Relaxed crystal structures

CoO2H (R-3m), no spin, relaxed in r2SCAN:
{"group": "R-3m", "cell": {"a": 2.848, "c": 12.918}, "sites": [["Co", "3a", 0, 0, 0], ["O", "6c", 0, 0, 0.4072], ["H", "3b", 0, 0, 0.5]]}

CoMnO3(OH) (Pm), relaxed in r2SCAN:
{"group": "Pm", "cell": {"a": 4.628, "b": 2.83, "c": 4.211, "beta": 88.34}, "sites": [["Mn", "1a", 0, 0, 0], ["Co", "1b", 0.4842, 0.5, 0.484], ["O", "1a", 0.3376, 0, 0.2436], ["O", "1a", 0.6409, 0, 0.7348], ["O", "1b", 0.1569, 0.5, 0.7597], ["O", "1b", 0.824, 0.5, 0.2219], ["H", "1a", 0.5122, 0, 0.9362]]}

CoO2H (Pnnm), relaxed in r2SCAN:
{"group": "Pnnm", "cell": {"a": 4.634, "b": 4.115, "c": 2.84}, "sites": [["Co", "2a", 0, 0, 0], ["O", "4g", 0.355, 0.2391, 0], ["H", "2d", 0.5, 0, 0]]}

CoO2H (Pmn21), relaxed in PBE0:
{"group": "Pmn2_1", "cell": {"a": 2.836, "b": 4.127, "c": 4.633}, "sites": [["Co", "2a", 0, 0.2577, 0], ["O", "2a", 0, 0.4927, 0.3525], ["O", "2a", 0, 0.0066, 0.6481], ["H", "2a", 0, 0.2146, 0.5152]]}

Ti2HO (P-3m1), relaxed in r2SCAN:
{"group": "P-3m1", "cell": {"a": 2.916, "c": 5.052}, "sites": [["Ti", "2d", "1/3", "2/3", 0.2605], ["O", "1a", 0, 0, 0], ["H", "1b", 0, 0, 0.5]]}

Co3O5(OH) (Pmn21), relaxed in r2SCAN:
{"group": "Pmn2_1", "cell": {"a": 8.492, "b": 4.085, "c": 4.471}, "sites": [["Co", "2a", 0, 0.2552, 0], ["Co", "4b", 0.3286, 0.2511, -0.0074], ["O", "2a", 0, 0.5025, 0.347], ["O", "4b", 0.3345, 0.51, 0.3344], ["O", "2a", 0, 0.0031, 0.6443], ["O", "4b", 0.3347, 0.9857, 0.657], ["H", "2a", 0, 0.217, 0.5098]]}
